Relaxed crystal structures

GdSc15O24 (R-3), relaxed in r2SCAN:
{"group": "R-3", "cell": {"a": 14.026, "c": 8.533}, "sites": [["Gd", "3a", 0, 0, 0], ["Sc", "9e", 0.5, 0, 0], ["Sc", "18f", 0.8925, 0.0723, 0.3593], ["Sc", "18f", 0.2309, 0.2411, 0.0248], ["O", "18f", 0.1925, 0.3403, 0.5767], ["O", "18f", 0.7254, 0.9979, 0.2656], ["O", "18f", 0.2349, 0.7304, 0.2784], ["O", "18f", 0.1667, 0.0763, 0.1198]]}

Sc15CmO24 (R-3), relaxed in r2SCAN:
{"group": "R-3", "cell": {"a": 14.049, "c": 8.541}, "sites": [["Cm", "3a", 0, 0, 0], ["Sc", "9e", 0.5, 0, 0], ["Sc", "18f", 0.8925, 0.0726, 0.3598], ["Sc", "18f", 0.2321, 0.2417, 0.0251], ["O", "18f", 0.1923, 0.3401, 0.5762], ["O", "18f", 0.725, 0.9976, 0.2662], ["O", "18f", 0.2351, 0.7304, 0.2787], ["O", "18f", 0.1695, 0.0771, 0.1205]]}

MnSc14HfO24 (P-1), relaxed in r2SCAN:
{"group": "P-1", "cell": {"a": 8.544, "b": 8.528, "c": 8.528, "alpha": 70.58, "beta": 70.46, "gamma": 109.43}, "sites": [["Mn", "1a", 0, 0, 0], ["Hf", "1e", 0.5, 0.5, 0], ["Sc", "1g", 0, 0.5, 0.5], ["Sc", "1f", 0.5, 0, 0.5], ["Sc", "2i", 0.5357, 0.2845, 0.747], ["Sc", "2i", 0.9622, 0.2123, 0.2502], ["Sc", "2i", 0.2463, 0.9622, 0.2882], ["Sc", "2i", 0.7521, 0.5381, 0.2164], ["Sc", "2i", 0.2824, 0.7518, 0.9638], ["Sc", "2i", 0.2102, 0.2454, 0.5401], ["O", "2i", 0.7253, 0.9546, 0.5102], ["O", "2i", 0.4597, 0.4508, 0.2699], ["O", "2i", 0.9686, 0.2495, 0.9866], ["O", "2i", 0.7721, 0.2618, 0.7737], ["O", "2i", 0.7684, 0.5369, 0.9526], ["O", "2i", 0.9912, 0.7253, 0.547], ["O", "2i", 0.2823, 0.2369, 0.7513], ["O", "2i", 0.5116, 0.9663, 0.2605], ["O", "2i", 0.2367, 0.5112, 0.5339], ["O", "2i", 0.2661, 0.7274, 0.7258], ["O", "2i", 0.0456, 0.0124, 0.234], ["O", "2i", 0.5477, 0.7698, 0.9631]]}

MnSc14HfO24 (P-1), relaxed in PBE0:
{"group": "P-1", "cell": {"a": 8.538, "b": 8.521, "c": 8.522, "alpha": 70.58, "beta": 70.46, "gamma": 109.43}, "sites": [["Mn", "1a", 0, 0, 0], ["Hf", "1e", 0.5, 0.5, 0], ["Sc", "1g", 0, 0.5, 0.5], ["Sc", "1f", 0.5, 0, 0.5], ["Sc", "2i", 0.536, 0.2847, 0.7467], ["Sc", "2i", 0.9622, 0.2125, 0.2502], ["Sc", "2i", 0.2463, 0.9621, 0.2885], ["Sc", "2i", 0.7521, 0.538, 0.2168], ["Sc", "2i", 0.2825, 0.7518, 0.9637], ["Sc", "2i", 0.2101, 0.2453, 0.54], ["O", "2i", 0.7255, 0.9551, 0.5097], ["O", "2i", 0.4595, 0.4512, 0.2699], ["O", "2i", 0.9687, 0.2506, 0.987], ["O", "2i", 0.7718, 0.2618, 0.7736], ["O", "2i", 0.7683, 0.5367, 0.9532], ["O", "2i", 0.9918, 0.7254, 0.5468], ["O", "2i", 0.2834, 0.2385, 0.7499], ["O", "2i", 0.5112, 0.9663, 0.2605], ["O", "2i", 0.2363, 0.5107, 0.5339], ["O", "2i", 0.2666, 0.7276, 0.7258], ["O", "2i", 0.0452, 0.0121, 0.2356], ["O", "2i", 0.5473, 0.7699, 0.9632]]}

GdSc14TiO24 (P1), relaxed in r2SCAN:
{"group": "P1", "cell": {"a": 8.565, "b": 8.565, "c": 8.515, "alpha": 70.67, "beta": 70.57, "gamma": 109.5}, "sites": [["Gd", "1a", 0.0018, -0.002, 0.0003], ["Ti", "1a", 0.2195, 0.7495, 0.0364], ["Sc", "1a", 0.5, 0.5018, 0.0004], ["Sc", "1a", -0.0001, 0.5003, 0.4979], ["Sc", "1a", 0.4977, -0.0023, 0.5022], ["Sc", "1a", 0.7466, 0.0346, 0.7139], ["Sc", "1a", 0.2521, 0.9656, 0.2846], ["Sc", "1a", 0.2872, 0.252, 0.4609], ["Sc", "1a", 0.7127, 0.7479, 0.5392], ["Sc", "1a", 0.9666, 0.7123, 0.7472], ["Sc", "1a", 0.0355, 0.2885, 0.2512], ["Sc", "1a", 0.7501, 0.5266, 0.2175], ["Sc", "1a", 0.2506, 0.472, 0.7852], ["Sc", "1a", 0.7797, 0.2508, 0.965], ["Sc", "1a", 0.472, 0.2209, 0.7443], ["Sc", "1a", 0.5289, 0.7793, 0.2541], ["O", "1a", 0.5114, 0.4679, 0.7646], ["O", "1a", 0.4882, 0.5324, 0.2374], ["O", "1a", 0.9527, 0.4857, 0.2778], ["O", "1a", 0.0455, 0.5115, 0.723], ["O", "1a", 0.5318, 0.0435, 0.2309], ["O", "1a", 0.4627, 0.9524, 0.7745], ["O", "1a", 0.7299, 0.2772, 0.7319], ["O", "1a", 0.2733, 0.7248, 0.2554], ["O", "1a", 0.5473, 0.2693, 0.462], ["O", "1a", 0.4521, 0.7286, 0.5372], ["O", "1a", 0.7251, 0.4541, 0.0091], ["O", "1a", 0.2739, 0.549, 0.9935], ["O", "1a", 0.7722, 0.0339, 0.4534], ["O", "1a", 0.2253, 0.9655, 0.5478], ["O", "1a", 0.262, 0.2269, 0.2249], ["O", "1a", 0.7411, 0.7746, 0.7741], ["O", "1a", 0.9663, 0.7392, 0.4861], ["O", "1a", 0.0346, 0.2606, 0.5132], ["O", "1a", 0.0262, 0.7553, 0.9543], ["O", "1a", 0.9859, 0.2414, 0.0439], ["O", "1a", 0.7446, 0.9859, 0.9702], ["O", "1a", 0.2589, 0.0161, 0.0282], ["O", "1a", 0.2432, 0.2571, 0.7139], ["O", "1a", 0.7575, 0.7424, 0.2859]]}

Gd2Y3Sc27O48 (R-3), relaxed in r2SCAN:
{"group": "R-3", "cell": {"a": 14.118, "c": 17.225}, "sites": [["Gd", "3a", 0, 0, 0], ["Gd", "3b", 0, 0, 0.5], ["Y", "9e", 0.5, 0, 0], ["Sc", "9d", 0.5, 0, 0.5], ["Sc", "18f", 0.1066, 0.929, 0.1767], ["Sc", "18f", 0.1044, 0.9252, 0.6801], ["Sc", "18f", 0.7715, 0.7583, 0.0117], ["Sc", "18f", 0.767, 0.7601, 0.5109], ["O", "18f", 0.8046, 0.6603, 0.288], ["O", "18f", 0.8115, 0.6622, 0.7945], ["O", "18f", 0.2772, 0.0037, 0.1304], ["O", "18f", 0.2681, 0.9939, 0.6296], ["O", "18f", 0.7654, 0.2688, 0.1414], ["O", "18f", 0.7593, 0.2703, 0.6356], ["O", "18f", 0.8342, 0.922, 0.0587], ["O", "18f", 0.8353, 0.9292, 0.5608]]}

GdSc15O24 (C2), relaxed in r2SCAN:
{"group": "C2", "cell": {"a": 14.045, "b": 9.907, "c": 9.898, "beta": 135.23}, "sites": [["Gd", "2a", 0, 0.2817, 0], ["Sc", "2a", 0, 0.7859, 0], ["Sc", "2b", 0, 0.7144, 0.5], ["Sc", "2b", 0, 0.2135, 0.5], ["Sc", "4c", -0.0027, -0.0038, 0.2502], ["Sc", "4c", -0.0004, 0.5023, 0.2521], ["Sc", "4c", 0.2526, -0.0035, 0.2169], ["Sc", "4c", 0.7519, 0.0024, 0.2899], ["Sc", "4c", 0.2876, 0.2508, 0.539], ["Sc", "4c", 0.7169, 0.7482, 0.9638], ["O", "4c", 0.8688, 0.854, 0.0218], ["O", "4c", 0.1305, 0.1411, 0.4732], ["O", "4c", 0.8602, 0.0966, 0.2454], ["O", "4c", 0.1394, 0.9054, 0.258], ["O", "4c", 0.0948, 0.8682, 0.4866], ["O", "4c", 0.8963, 0.1217, 0.0128], ["O", "4c", 0.8707, 0.6411, 0.217], ["O", "4c", 0.1369, 0.3672, 0.3], ["O", "4c", 0.8502, 0.4069, 0.9746], ["O", "4c", 0.1421, 0.5972, 0.5243], ["O", "4c", 0.0953, 0.6317, 0.204], ["O", "4c", 0.9052, 0.3684, 0.2969]]}

FeSc15O24 (R-3), relaxed in r2SCAN:
{"group": "R-3", "cell": {"a": 13.86, "c": 8.512}, "sites": [["Fe", "3a", 0, 0, 0], ["Sc", "9e", 0.5, 0, 0], ["Sc", "18f", 0.8931, 0.071, 0.3563], ["Sc", "18f", 0.224, 0.2368, 0.0236], ["O", "18f", 0.1945, 0.3423, 0.5795], ["O", "18f", 0.7277, 0.0006, 0.2615], ["O", "18f", 0.2335, 0.7307, 0.2759], ["O", "18f", 0.1498, 0.0703, 0.1175]]}

GdSc15O24 (P1), relaxed in r2SCAN:
{"group": "P1", "cell": {"a": 8.646, "b": 8.68, "c": 8.564, "alpha": 70.48, "beta": 70.85, "gamma": 109.76}, "sites": [["Gd", "1a", 0.001, -0.0073, 0.0214], ["Sc", "1a", 0.2492, 0.7662, 0.0136], ["Sc", "1a", 0.5029, 0.5058, -0.0098], ["Sc", "1a", 0.0124, 0.4932, 0.5273], ["Sc", "1a", 0.4962, -0.0008, 0.4963], ["Sc", "1a", 0.7518, 0.0398, 0.7083], ["Sc", "1a", 0.2272, 0.9595, 0.2889], ["Sc", "1a", 0.2844, 0.2504, 0.4628], ["Sc", "1a", 0.7371, 0.7712, 0.5168], ["Sc", "1a", 0.9626, 0.707, 0.7551], ["Sc", "1a", 0.0439, 0.2344, 0.2507], ["Sc", "1a", 0.7182, 0.5297, 0.2134], ["Sc", "1a", 0.2578, 0.472, 0.784], ["Sc", "1a", 0.7702, 0.2403, 0.9761], ["Sc", "1a", 0.4806, 0.2334, 0.7379], ["Sc", "1a", 0.5219, 0.7816, 0.256], ["O", "1a", 0.5136, 0.4719, 0.7598], ["O", "1a", 0.4812, 0.5384, 0.231], ["O", "1a", 0.0017, -0.016, 0.2851], ["O", "1a", 0.0524, 0.5119, 0.7323], ["O", "1a", 0.5241, 0.0384, 0.2321], ["O", "1a", 0.4732, 0.9576, 0.7617], ["O", "1a", 0.7368, 0.2749, 0.7302], ["O", "1a", 0.2535, 0.7136, 0.2683], ["O", "1a", 0.5553, 0.2794, 0.4534], ["O", "1a", 0.4528, 0.7334, 0.5381], ["O", "1a", 0.722, 0.456, 0.0037], ["O", "1a", 0.2623, 0.5325, 1.0068], ["O", "1a", 0.7593, 0.0527, 0.4554], ["O", "1a", 0.2145, 0.963, 0.5574], ["O", "1a", 0.3014, 0.2397, 0.2167], ["O", "1a", 0.7497, 0.7847, 0.7647], ["O", "1a", 0.944, 0.6908, 0.5258], ["O", "1a", 0.0389, 0.2661, 0.4935], ["O", "1a", 0.0072, 0.7236, 0.9994], ["O", "1a", 0.9834, 0.2463, 0.0349], ["O", "1a", 0.7435, 0.9843, 0.974], ["O", "1a", 0.2836, 0.0226, 0.0089], ["O", "1a", 0.2422, 0.255, 0.7153], ["O", "1a", 0.733, 0.7264, 0.2922]]}

GdSc15O24 (Pm), relaxed in r2SCAN:
{"group": "Pm", "cell": {"a": 5.523, "b": 7.872, "c": 10.508, "beta": 89.7}, "sites": [["Gd", "1a", 0.0533, 0, 0.492], ["Sc", "1a", 0.0535, 0, 0.9919], ["Sc", "1a", 0.5549, 0, 0.2658], ["Sc", "1a", 0.5527, 0, 0.7577], ["Sc", "1b", 0.9412, 0.5, 0.0123], ["Sc", "1b", 0.9399, 0.5, 0.5095], ["Sc", "1b", 0.4395, 0.5, 0.2362], ["Sc", "1b", 0.4536, 0.5, 0.7489], ["Sc", "2c", -0.0044, 0.2519, 0.2471], ["Sc", "2c", -0.0017, 0.2529, 0.7549], ["Sc", "2c", 0.5007, 0.2465, 0.0022], ["Sc", "2c", 0.4942, 0.2567, 0.4984], ["O", "1a", 0.4173, 0, 0.0772], ["O", "1a", 0.4445, 0, 0.5763], ["O", "1a", 0.917, 0, 0.1725], ["O", "1a", 0.9189, 0, 0.6941], ["O", "1b", 0.575, 0.5, 0.4232], ["O", "1b", 0.5856, 0.5, 0.9241], ["O", "1b", 0.0768, 0.5, 0.327], ["O", "1b", 0.0849, 0.5, 0.8266], ["O", "2c", 0.3064, 0.1713, 0.3404], ["O", "2c", 0.3206, 0.1745, 0.8393], ["O", "2c", 0.7869, 0.173, 0.3964], ["O", "2c", 0.8232, 0.1768, 0.9173], ["O", "2c", 0.6871, 0.3352, 0.1558], ["O", "2c", 0.6817, 0.3297, 0.6593], ["O", "2c", 0.1899, 0.3337, 0.0924], ["O", "2c", 0.1667, 0.3202, 0.585]]}

Sc2O3 (Pnma), no spin, relaxed in r2SCAN:
{"group": "Pnma", "cell": {"a": 5.486, "b": 7.884, "c": 5.2}, "sites": [["Sc", "4a", 0, 0, 0], ["Sc", "4c", 0.0566, 0.25, 0.4778], ["O", "4c", 0.4183, 0.25, 0.6543], ["O", "8d", 0.1868, 0.5815, 0.6827]]}
